Relaxed structures from a DFT study of interstitial O near the interface of amorphous Al2O3 on amorphous InGa3Zn2O8

They can include metastable forms and reference structures, such as a clean host or a free molecule. Learned potentials proposed many of the starting structures, and made any amorphous part.

A periodic cell (Al52Ga30In10O159Zn20, charge +2), relaxed in r2SCAN:
271
Lattice="11 0 0 0 11 0 0 0 25.3497" pbc="T T T"
Ga 8.346 3.878 0.226
O 7.841 9.382 0.226
O 0.269 9.912 0.276
In 2.517 3.906 0.386
Zn 7.508 0.326 0.705
Zn 3.595 0.698 0.675
O 5.615 7.18 0.759
Ga 9.565 9.114 0.908
Ga 5.534 5.224 0.972
Ga 3.381 7.32 1.023
O 5.765 3.193 1.206
O 3.669 5.458 1.165
O 8.892 5.452 1.183
In 10.912 6.191 1.185
O 1.472 7.721 1.236
O 9.007 2.823 1.609
O 0.35 1.006 1.747
O 2.937 2.308 1.664
Zn 10.956 2.897 1.658
O 3.298 10.117 1.724
Zn 1.441 9.782 1.876
O 8.972 10.557 2.135
O 6.266 0.366 2.208
O 9.841 7.798 2.296
O 0.7 4.533 2.359
Ga 6.036 2.115 2.628
O 5.986 5.489 2.822
Zn 8.272 6.389 2.794
O 3.894 7.807 2.784
Ga 10.254 0.434 3.139
O 7.245 7.982 3.125
Zn 8.744 3.676 3.277
Ga 5.597 7.278 3.308
Ga 2.786 2.005 3.441
Ga 3.844 9.864 3.447
In 7.28 10.003 3.468
O 0.381 9.904 3.58
O 4.608 2.525 3.848
O 7.272 2.52 3.935
Zn 4.723 4.563 3.905
Ga 10.682 8.182 3.874
O 2.869 0.348 4.135
Ga 1.243 4.769 4.089
O 0.86 6.757 4.152
O 9.968 1.904 4.284
Zn 2.788 7.132 4.333
O 8.716 5.236 4.373
O 5.41 9.737 4.391
O 1.72 2.931 4.588
O 3.05 5.204 4.672
O 8.64 10.719 4.916
O 2.942 8.914 5.038
O 5.125 7.188 5.146
Zn 1.608 10.353 5.132
Ga 8.246 1.542 5.199
O 9.975 8.114 5.543
Ga 5.358 2.38 5.572
O 5.771 4.194 5.647
O 0.467 4.681 5.85
Zn 10.67 2.876 5.888
Ga 4.614 8.831 5.961
O 6.586 1.119 6.072
In 7.703 4.846 6.153
Zn 0.022 6.533 6.154
Zn 4.793 5.871 6.436
O 8.688 2.872 6.521
In 2.408 3.86 6.566
In 9.133 9.627 6.686
O 0.609 10.316 6.727
O 3.941 2.362 6.758
O 4.539 10.402 7.008
O 7.124 9.145 7.227
O 1.368 7.109 7.441
Ga 6.318 10.785 7.375
O 0.91 2.478 7.462
O 6.407 5.934 7.594
Zn 1.539 0.644 7.746
O 9.66 6.505 7.683
O 3.637 5.092 7.751
O 9.111 5.316 7.815
O 4.28 7.985 7.768
Ga 0.878 8.794 7.827
O 8.865 0.281 8.034
Ga 4.427 1.861 8.462
In 8.031 2.181 8.538
O 10.141 8.975 8.544
O 6.118 1.131 8.691
Zn 2.917 6.727 8.712
Ga 3.896 9.729 8.696
In 6.237 7.778 8.784
O 3.138 0.663 8.89
Ga 5.461 4.779 8.956
O 2.098 9.381 9.005
O 7.109 3.94 9.185
Ga 0.369 2.701 9.268
O 9.643 3.142 9.614
O 4.484 3.258 9.637
O 5.525 9.649 9.637
O 0.273 0.815 9.689
Ga 9.623 10.829 9.728
O 1.628 3.921 9.827
Zn 8.682 4.958 9.88
O 4.93 6.271 9.926
O 7.859 7.193 9.95
Ga 9.582 7.832 9.911
O 10.184 6.205 10.448
Zn 1.926 10.99 10.376
O 8.234 0.91 10.543
Zn 6.323 0.186 10.584
O 2.306 6.884 10.69
Ga 3.097 3.298 10.832
O 9.795 9.412 11.004
In 0.864 5.362 11.241
O 3.053 9.797 11.344
O 2.447 1.709 11.497
In 9.193 2.463 11.715
Ga 4.311 6.412 11.695
Zn 7.74 6.41 11.839
Ga 2.206 8.326 11.943
O 5.316 1.052 12.014
O 8.23 4.507 12.025
O 3.505 4.662 12.021
O 10.998 3.498 12.069
O 5.971 7.018 12.35
Zn 3.708 0.164 12.547
O 10.312 0.986 12.838
Ga 1.084 1.514 12.788
Ga 9.838 9.102 12.857
O 3.451 7.468 13.03
O 8.436 7.88 13.001
O 0.62 8.312 12.984
O 0.727 5.618 13.321
Ga 6.181 1.891 13.366
O 1.985 0.027 13.49
Ga 6.662 8.31 13.525
O 8.035 2.13 13.559
O 6.01 3.714 13.584
Al 7.846 4.119 13.749
Al 0.163 4.042 13.838
Zn 4.13 4.168 13.753
O 6.521 10.103 13.752
O 1.375 2.763 14.043
Al 0.739 7.058 14.281
O 9.718 10.006 14.458
Ga 9.472 0.915 14.605
O 9.533 4.027 14.555
O 7.508 5.628 14.73
Al 3.75 7.513 14.85
O 4.215 5.716 15.014
O 5.522 1.407 15.085
O 5.779 7.636 15.085
O 3.406 9.319 15.101
Al 2.037 10.473 15.136
O 2.103 6.83 15.32
O 10.353 7.281 15.309
Al 6.471 10.886 15.303
O 3.314 3.446 15.5
Al 5.898 5.803 15.595
Al 8.786 6.505 15.69
Al 1.517 2.508 15.816
O 8.07 0.404 15.89
O 10.566 1.907 15.88
O 0.835 4.29 15.872
Al 2.548 5.138 15.854
O 2.34 0.949 16.046
Al 9.99 8.985 15.957
O 0.721 9.655 16.041
O 8.305 8.221 16.093
Al 4.818 2.72 16.156
Al 9.863 3.585 16.359
O 5.87 4.136 16.44
O 5.78 9.83 16.511
Al 6.633 8.233 16.72
Al 4.116 9.379 16.737
O 9.045 5.201 16.904
O 8.169 2.889 16.952
O 4.111 7.662 17.011
O 6.739 6.384 17.154
Al 7.379 4.435 17.341
Al 8.052 1.229 17.465
O 2.65 5.305 17.604
O 4.397 1.966 17.653
O 2.977 10.207 17.676
O 1.633 2.575 17.763
Al 1.22 9.636 17.771
Al 2.773 1.041 17.912
Al 2.94 6.981 18.134
O 10.269 9.124 18.1
O 10.412 3.49 18.187
O 1.483 7.969 18.244
O 6.624 0.639 18.324
Al 1.276 4.339 18.333
O 9.446 0.822 18.479
Al 0.009 1.815 18.523
O 6.928 8.556 18.451
O 0.987 0.224 18.579
O 0.212 5.743 18.614
Al 9.544 5.064 18.948
Al 7.331 6.849 18.91
Al 10.832 7.456 18.938
O 7.592 4.799 19.067
O 9.081 6.879 19.08
Al 5.225 1.587 19.203
Al 9.537 10.252 19.339
Al 6.47 10.09 19.354
O 3.489 0.968 19.668
O 4.832 9.364 19.684
O 3.552 6.81 19.767
O 6.046 2.935 20.13
O 1.973 4.247 20.06
O 6.054 6.465 20.089
O 0.551 1.909 20.243
O 8.037 10.072 20.23
Al 1.073 0.162 20.47
Al 6.235 4.721 20.514
O 5.8 0.482 20.618
Al 4.978 7.829 20.643
O 2.209 9.761 20.602
O 9.848 4.706 20.677
O 0.26 7.511 20.677
Al 3.885 10.515 20.677
Al 3.025 5.499 20.797
O 10.531 10.317 20.765
Al 1.393 3.034 21.238
O 4.452 4.627 21.395
Al 6.648 1.836 21.477
Al 0.109 5.817 21.534
Al 1.817 8.179 21.54
O 6.324 8.577 21.659
O 1.867 6.272 21.886
O 3.671 8.175 21.905
Al 7.69 9.584 21.902
O 8.328 2.349 21.975
O 7.257 4.89 22.032
Al 8.93 4.202 22.141
O 2.769 2.451 22.249
O 1.087 0.416 22.271
O 0.508 4.005 22.384
O 4.003 10.934 22.492
Al 10.709 10.19 22.589
Al 4.211 3.398 22.651
O 9.181 9.068 22.719
O 5.701 2.464 22.845
O 9.861 6.044 22.773
O 7.185 0.101 22.866
Al 2.562 0.826 23.043
O 0.901 8.841 23.041
Al 8.516 1.362 23.467
Al 6.65 5.767 23.455
O 5.072 6.399 23.474
Al 9.31 7.484 23.54
Al 4.268 7.918 23.514
Al 5.457 10.809 23.541
O 10.023 0.488 23.878
O 9.313 3.78 23.94
Al 0.077 3.984 24.054
O 7.647 7.117 24.051
O 5.441 9.145 24.167
O 4.1 3.499 24.413
O 2.15 0.56 24.701
O 2.931 8.009 24.665
Al 5.755 2.615 24.764
O 6.681 4.573 24.828
Al 1.112 8.403 24.792
O 5.183 0.875 24.918
O 7.582 1.935 24.876
O 0.958 5.179 24.993
O 10.325 7.717 24.983
O 0.565 2.616 25.066
Al 6.639 8.191 25.083
Al 0.434 0.771 25.215

A periodic cell (Al52Ga30In10O159Zn20, charge +1, net moment 1 μB), relaxed in r2SCAN:
271
Lattice="11 0 0 0 11 0 0 0 25.3497" pbc="T T T"
Ga 8.349 3.853 0.235
O 7.847 9.385 0.213
O 0.246 9.915 0.259
In 2.523 3.926 0.397
Zn 7.508 0.32 0.705
Zn 3.596 0.724 0.663
O 5.815 7.175 0.931
Ga 9.557 9.104 0.91
Ga 5.561 5.229 0.967
Ga 3.238 7.318 1.047
O 3.691 5.498 1.127
O 5.753 3.177 1.202
O 8.88 5.42 1.227
In 10.88 6.173 1.182
O 1.398 7.718 1.231
O 9.018 2.795 1.613
O 0.346 0.971 1.75
O 2.923 2.323 1.668
Zn 10.969 2.876 1.673
O 3.275 10.142 1.705
Zn 1.406 9.96 1.869
O 8.958 10.552 2.133
O 6.266 0.363 2.204
O 0.717 4.521 2.349
O 9.825 7.792 2.301
Ga 6.031 2.112 2.63
O 3.874 7.83 2.736
O 5.993 5.436 2.83
Zn 8.282 6.398 2.835
Ga 5.609 7.265 3.132
Ga 10.219 0.429 3.158
Zn 8.739 3.683 3.266
O 7.268 7.97 3.275
Ga 2.786 2.026 3.45
Ga 3.824 9.869 3.426
In 7.271 10.002 3.479
O 0.365 9.912 3.581
O 4.61 2.52 3.86
O 7.272 2.518 3.931
Ga 10.721 8.167 3.858
Zn 4.748 4.571 3.951
O 2.838 0.355 4.106
Ga 1.242 4.788 4.085
O 0.908 6.757 4.106
O 9.972 1.921 4.276
O 8.737 5.222 4.39
Zn 2.847 7.123 4.35
O 5.389 9.793 4.379
O 1.703 2.933 4.591
O 3.052 5.176 4.678
O 8.66 10.738 4.9
O 5.046 7.19 5.042
O 2.932 8.933 5.015
Zn 1.596 10.36 5.125
Ga 8.256 1.56 5.2
O 10.024 8.126 5.537
Ga 5.37 2.379 5.579
O 5.795 4.185 5.675
Zn 10.69 2.89 5.876
O 0.481 4.697 5.852
Ga 4.622 8.84 5.915
O 6.605 1.124 6.08
In 7.728 4.854 6.179
Zn 0.043 6.542 6.169
Zn 4.826 5.927 6.416
O 8.709 2.878 6.524
In 2.427 3.878 6.554
In 9.159 9.635 6.67
O 0.62 10.332 6.731
O 3.942 2.358 6.755
O 4.555 10.407 6.988
O 7.15 9.149 7.211
O 1.405 7.121 7.435
Ga 6.333 10.781 7.372
O 0.922 2.493 7.462
O 6.424 5.963 7.573
Zn 1.557 0.663 7.734
O 3.679 5.097 7.737
O 9.653 6.554 7.733
O 4.309 7.987 7.728
O 9.127 5.346 7.847
Ga 0.901 8.797 7.817
O 8.867 0.284 8.026
Ga 4.434 1.864 8.46
In 8.03 2.182 8.531
O 10.164 8.999 8.544
O 6.121 1.126 8.69
Zn 2.933 6.734 8.698
Ga 3.912 9.725 8.663
In 6.253 7.78 8.767
O 3.148 0.661 8.881
Ga 5.44 4.787 8.915
O 2.122 9.377 8.999
O 7.089 3.942 9.137
Ga 0.366 2.703 9.262
O 9.638 3.142 9.614
O 4.477 3.26 9.635
O 5.532 9.647 9.62
O 0.278 0.818 9.687
Ga 9.633 10.82 9.718
O 1.624 3.923 9.829
Zn 8.662 4.955 9.874
O 4.928 6.277 9.911
Ga 9.587 7.821 9.879
O 7.856 7.207 9.957
Zn 1.935 10.981 10.361
O 8.239 0.903 10.538
O 10.173 6.207 10.472
Zn 6.327 0.183 10.577
O 2.309 6.881 10.692
Ga 3.094 3.297 10.83
O 9.794 9.403 10.997
In 0.86 5.363 11.242
O 3.051 9.794 11.351
O 2.45 1.705 11.494
In 9.196 2.459 11.711
Ga 4.312 6.411 11.684
Zn 7.749 6.414 11.831
Ga 2.206 8.322 11.945
O 5.321 1.044 12.012
O 8.22 4.498 12.02
O 3.509 4.659 12.019
O 10.997 3.496 12.072
O 5.972 7.007 12.35
Zn 3.707 0.163 12.544
O 10.314 0.98 12.834
Ga 1.085 1.508 12.784
Ga 9.835 9.097 12.849
O 3.455 7.465 13.03
O 8.435 7.875 13.009
O 0.619 8.309 12.987
O 0.725 5.617 13.321
Ga 6.182 1.883 13.367
O 1.988 0.025 13.495
Ga 6.658 8.3 13.526
O 8.036 2.12 13.558
O 6.009 3.704 13.589
Al 7.843 4.118 13.745
Al 0.166 4.039 13.844
Zn 4.131 4.168 13.751
O 6.515 10.094 13.755
O 1.38 2.756 14.038
Al 0.734 7.056 14.283
O 9.712 10.001 14.453
Ga 9.469 0.909 14.6
O 9.529 4.022 14.551
O 7.503 5.626 14.729
Al 3.749 7.51 14.848
O 4.213 5.713 15.015
O 5.52 1.401 15.086
O 5.775 7.632 15.088
O 3.406 9.314 15.106
Al 2.039 10.472 15.14
O 2.101 6.828 15.318
O 10.349 7.277 15.311
Al 6.466 10.879 15.305
O 3.314 3.445 15.499
Al 5.896 5.8 15.599
Al 8.78 6.503 15.693
Al 1.516 2.509 15.813
O 8.066 0.398 15.891
O 10.562 1.905 15.873
O 0.833 4.289 15.85
Al 2.544 5.137 15.855
O 2.337 0.951 16.045
Al 9.986 8.983 15.958
O 0.716 9.656 16.036
O 8.299 8.219 16.091
Al 4.815 2.717 16.157
Al 9.855 3.579 16.358
O 5.867 4.134 16.443
O 5.775 9.825 16.513
Al 6.63 8.229 16.725
Al 4.112 9.37 16.746
O 8.16 2.882 16.95
O 9.038 5.194 16.898
O 4.11 7.654 17.019
O 6.738 6.381 17.154
Al 7.375 4.431 17.346
Al 8.046 1.224 17.466
O 2.649 5.3 17.604
O 4.391 1.963 17.654
O 2.968 10.205 17.669
O 1.63 2.579 17.76
Al 1.212 9.632 17.767
Al 2.766 1.036 17.911
Al 2.937 6.977 18.145
O 10.266 9.126 18.094
O 10.405 3.484 18.183
O 1.48 7.966 18.233
O 6.618 0.638 18.326
Al 1.279 4.341 18.349
O 9.444 0.82 18.475
Al 0.006 1.814 18.524
O 6.926 8.555 18.453
O 0.987 0.224 18.574
O 0.21 5.739 18.599
Al 9.548 5.068 18.945
Al 7.332 6.85 18.915
Al 10.836 7.449 18.95
O 7.589 4.796 19.07
O 9.079 6.877 19.071
Al 5.218 1.585 19.205
Al 9.532 10.249 19.338
Al 6.464 10.085 19.362
O 3.483 0.963 19.668
O 4.825 9.366 19.681
O 3.536 6.813 19.78
O 6.028 2.944 20.132
O 1.98 4.247 20.07
O 6.047 6.467 20.087
O 0.558 1.907 20.239
O 8.034 10.074 20.23
Al 1.079 0.158 20.467
Al 6.23 4.729 20.521
O 5.797 0.49 20.622
O 2.209 9.753 20.609
O 9.855 4.708 20.671
O 0.266 7.516 20.674
Al 4.987 7.843 20.66
Al 3.882 10.508 20.677
Al 3.016 5.511 20.826
O 10.53 10.33 20.758
Al 1.39 3.033 21.242
O 4.455 4.652 21.427
Al 6.638 1.848 21.478
Al 0.114 5.84 21.519
Al 1.812 8.153 21.54
O 6.315 8.569 21.682
O 1.863 6.248 21.931
O 3.671 8.149 21.926
Al 7.677 9.568 21.896
O 8.318 2.352 21.979
O 7.254 4.899 22.038
Al 8.944 4.228 22.148
O 2.773 2.446 22.247
O 1.089 0.412 22.27
O 0.486 3.975 22.389
O 4.006 10.921 22.498
Al 10.706 10.181 22.573
Al 4.205 3.403 22.66
O 9.178 9.065 22.706
O 5.7 2.478 22.848
O 9.858 6.039 22.76
O 7.176 0.085 22.874
Al 2.566 0.821 23.041
O 0.891 8.837 23.043
Al 8.499 1.345 23.455
Al 6.643 5.762 23.471
Al 9.306 7.481 23.523
Al 4.256 7.904 23.542
O 5.076 6.4 23.634
Al 5.455 10.772 23.553
O 10.016 0.488 23.859
O 9.309 3.797 23.951
O 7.654 7.106 24.047
Al 0.073 3.975 24.058
O 5.42 9.126 24.225
O 4.09 3.486 24.421
O 2.138 0.568 24.699
O 2.905 8.019 24.683
Al 5.755 2.61 24.762
O 6.691 4.553 24.834
Al 1.08 8.408 24.795
O 5.181 0.87 24.908
O 7.584 1.927 24.874
O 0.954 5.171 24.996
O 10.303 7.709 24.978
O 0.542 2.608 25.076
Al 6.655 8.17 25.096
Al 0.412 0.774 25.185

A periodic cell (Al52Ga30In10O159Zn20, charge +1, net moment 1 μB), relaxed in r2SCAN:
271
Lattice="11 0 0 0 11 0 0 0 25.3497" pbc="T T T"
Ga 8.342 3.875 0.226
O 7.84 9.381 0.219
O 0.264 9.91 0.276
In 2.51 3.903 0.397
Zn 7.495 0.315 0.694
Zn 3.6 0.68 0.658
O 5.625 7.194 0.791
Ga 9.56 9.11 0.904
Ga 5.533 5.232 0.955
Ga 3.381 7.326 1.012
O 5.772 3.182 1.203
O 8.902 5.442 1.183
O 3.67 5.463 1.153
In 10.918 6.187 1.185
O 1.47 7.72 1.222
O 8.987 2.812 1.615
O 0.345 1.002 1.75
O 2.958 2.291 1.65
Zn 10.932 2.889 1.66
O 3.288 10.115 1.723
Zn 1.434 9.761 1.879
O 8.964 10.549 2.146
O 6.26 0.347 2.201
O 0.739 4.508 2.323
O 9.833 7.793 2.284
Ga 6.029 2.095 2.619
O 5.982 5.48 2.807
Zn 8.269 6.395 2.785
O 3.882 7.811 2.779
Ga 10.255 0.421 3.141
O 7.239 7.984 3.142
Zn 8.696 3.681 3.266
Ga 5.59 7.271 3.279
Ga 2.792 1.975 3.422
Ga 3.83 9.855 3.448
In 7.274 10.003 3.486
O 0.37 9.885 3.579
O 4.611 2.504 3.846
O 7.256 2.489 3.944
Zn 4.723 4.548 3.881
Ga 10.668 8.159 3.875
O 2.841 0.327 4.135
Ga 1.268 4.75 4.059
O 0.857 6.734 4.082
O 9.971 1.885 4.296
O 8.672 5.226 4.347
Zn 2.77 7.129 4.328
O 5.395 9.768 4.403
O 1.741 2.911 4.559
O 3.065 5.199 4.654
O 2.925 8.909 5.035
O 8.619 10.718 4.95
O 5.117 7.204 5.128
Zn 1.58 10.338 5.147
Ga 8.258 1.551 5.212
O 9.954 8.089 5.536
Ga 5.381 2.393 5.564
O 5.769 4.209 5.628
O 0.52 4.646 5.815
Zn 10.68 2.878 5.879
Ga 4.595 8.834 5.958
O 6.611 1.156 6.127
Zn 0.045 6.505 6.126
In 7.676 4.9 6.17
Zn 4.761 5.88 6.404
O 8.699 2.916 6.531
In 2.413 3.833 6.547
In 9.141 9.609 6.708
O 0.544 10.277 6.725
O 3.964 2.369 6.754
O 4.516 10.412 7.003
O 9.362 5.916 7.138
O 7.112 9.165 7.234
O 1.424 7.081 7.358
Ga 6.288 10.788 7.378
O 0.903 2.448 7.469
O 6.359 5.964 7.59
O 3.644 5.071 7.748
Zn 1.475 0.582 7.79
O 4.249 7.999 7.773
Ga 0.859 8.717 7.799
O 8.9 0.26 8.105
O 9.836 5.341 8.233
O 10.108 8.717 8.447
Ga 4.415 1.869 8.466
In 8.012 2.185 8.517
O 6.106 1.13 8.708
Zn 2.879 6.697 8.702
Ga 3.857 9.735 8.688
In 6.205 7.792 8.767
O 3.123 0.682 8.896
Ga 5.404 4.799 8.912
O 2.034 9.454 8.948
O 7.083 3.966 9.079
Ga 0.343 2.722 9.255
O 9.609 3.115 9.648
O 4.471 3.267 9.646
O 5.487 9.656 9.637
O 0.258 0.845 9.733
O 1.595 3.941 9.839
Ga 9.582 10.935 9.83
Zn 8.586 4.97 9.853
O 4.885 6.277 9.943
O 7.811 7.199 9.931
Ga 9.522 7.866 9.957
Zn 1.917 0.011 10.388
Zn 6.277 0.189 10.587
O 8.173 0.947 10.601
O 2.108 6.911 10.596
O 10.018 6.261 10.672
Ga 3.076 3.326 10.832
O 9.8 9.458 10.984
In 0.779 5.375 11.234
O 3.029 9.784 11.323
O 2.445 1.729 11.502
In 9.178 2.496 11.743
Ga 4.454 6.367 11.75
Zn 7.883 6.415 11.868
Ga 2.201 8.279 11.877
O 5.296 1.037 12.04
O 8.188 4.467 12.04
O 3.54 4.673 12.024
O 10.991 3.509 12.094
O 6.079 6.979 12.388
Zn 3.684 0.146 12.542
O 10.303 0.981 12.826
Ga 1.073 1.528 12.782
Ga 9.886 9.15 12.861
O 3.492 7.457 12.96
O 8.49 7.923 13.002
O 0.64 8.333 12.984
O 0.712 5.636 13.321
Ga 6.177 1.871 13.384
O 1.97 0.034 13.486
Ga 6.717 8.311 13.549
O 8.03 2.116 13.597
O 5.999 3.693 13.613
Zn 4.113 4.137 13.76
Al 7.83 4.11 13.773
O 6.545 10.102 13.767
Al 0.175 4.059 13.87
O 1.388 2.767 14.038
Al 0.729 7.076 14.279
O 9.727 10.023 14.473
Ga 9.462 0.925 14.611
O 9.527 4.026 14.559
O 7.51 5.636 14.733
Al 3.761 7.517 14.801
O 4.22 5.721 14.991
O 5.522 1.398 15.105
O 5.779 7.64 15.081
O 3.415 9.317 15.081
Al 2.042 10.477 15.132
O 2.118 6.845 15.283
O 10.354 7.289 15.326
Al 6.477 10.882 15.32
O 3.318 3.453 15.506
Al 5.896 5.809 15.597
Al 8.784 6.511 15.707
Al 1.524 2.518 15.813
O 0.841 4.306 15.833
Al 2.55 5.156 15.844
O 8.074 0.398 15.909
O 10.566 1.917 15.874
O 2.343 0.958 16.037
Al 9.99 8.995 15.978
O 0.729 9.656 16.033
O 8.294 8.229 16.084
Al 4.821 2.723 16.165
Al 9.846 3.581 16.363
O 5.866 4.145 16.445
O 5.776 9.824 16.515
Al 6.627 8.232 16.733
Al 4.113 9.367 16.731
O 9.039 5.197 16.903
O 8.155 2.888 16.953
O 4.119 7.656 17.019
O 6.743 6.387 17.152
Al 7.373 4.44 17.351
Al 8.044 1.23 17.479
O 2.649 5.313 17.592
O 4.394 1.973 17.66
O 2.973 10.211 17.652
O 1.634 2.589 17.752
Al 1.223 9.639 17.764
Al 2.772 1.042 17.907
Al 2.944 6.985 18.143
O 10.266 9.135 18.079
O 10.409 3.491 18.178
O 1.484 7.973 18.231
O 6.616 0.637 18.327
Al 1.284 4.351 18.346
O 9.449 0.831 18.476
Al 0.011 1.822 18.517
O 6.93 8.556 18.458
O 0.991 0.233 18.565
O 0.212 5.746 18.586
Al 9.552 5.076 18.942
Al 7.336 6.852 18.921
Al 10.841 7.453 18.946
O 7.594 4.803 19.071
O 9.083 6.885 19.066
Al 5.221 1.582 19.211
Al 9.537 10.258 19.333
Al 6.463 10.084 19.372
O 3.483 0.961 19.665
O 4.817 9.369 19.662
O 3.542 6.811 19.776
O 6.047 2.936 20.129
O 1.976 4.255 20.065
O 6.047 6.463 20.084
O 0.56 1.915 20.231
O 8.043 10.088 20.223
Al 1.076 0.167 20.463
Al 6.23 4.724 20.521
O 5.8 0.485 20.623
Al 4.99 7.846 20.643
O 2.197 9.759 20.59
O 9.861 4.717 20.666
O 0.267 7.519 20.67
Al 3.872 10.498 20.672
Al 3.022 5.51 20.823
O 10.531 10.334 20.755
Al 1.389 3.041 21.239
O 4.455 4.628 21.399
Al 6.652 1.841 21.478
Al 0.117 5.847 21.523
Al 1.812 8.163 21.529
O 6.328 8.585 21.642
O 1.871 6.257 21.926
O 3.67 8.188 21.896
Al 7.688 9.578 21.889
O 8.332 2.355 21.975
O 7.263 4.895 22.032
Al 8.951 4.226 22.141
O 2.767 2.458 22.249
O 1.087 0.422 22.263
O 0.482 3.982 22.385
O 4 10.937 22.485
Al 10.711 10.188 22.576
Al 4.21 3.403 22.657
O 9.182 9.068 22.71
O 5.703 2.471 22.844
O 9.855 6.043 22.761
O 7.188 0.1 22.861
Al 2.562 0.83 23.037
O 0.902 8.846 23.036
Al 8.517 1.359 23.46
Al 6.643 5.771 23.452
O 5.067 6.394 23.502
Al 9.305 7.483 23.533
Al 4.267 7.91 23.502
Al 5.458 10.795 23.526
O 10.024 0.486 23.873
O 9.31 3.788 23.947
Al 0.075 3.978 24.057
O 7.646 7.114 24.055
O 5.429 9.142 24.173
O 4.096 3.489 24.42
O 2.146 0.558 24.694
O 2.931 8.014 24.657
Al 5.754 2.607 24.762
O 6.68 4.574 24.828
Al 1.11 8.402 24.782
O 5.189 0.865 24.907
O 7.584 1.93 24.872
O 0.958 5.176 24.986
O 10.324 7.715 24.975
O 0.557 2.611 25.072
Al 6.631 8.189 25.079
Al 0.432 0.766 25.213
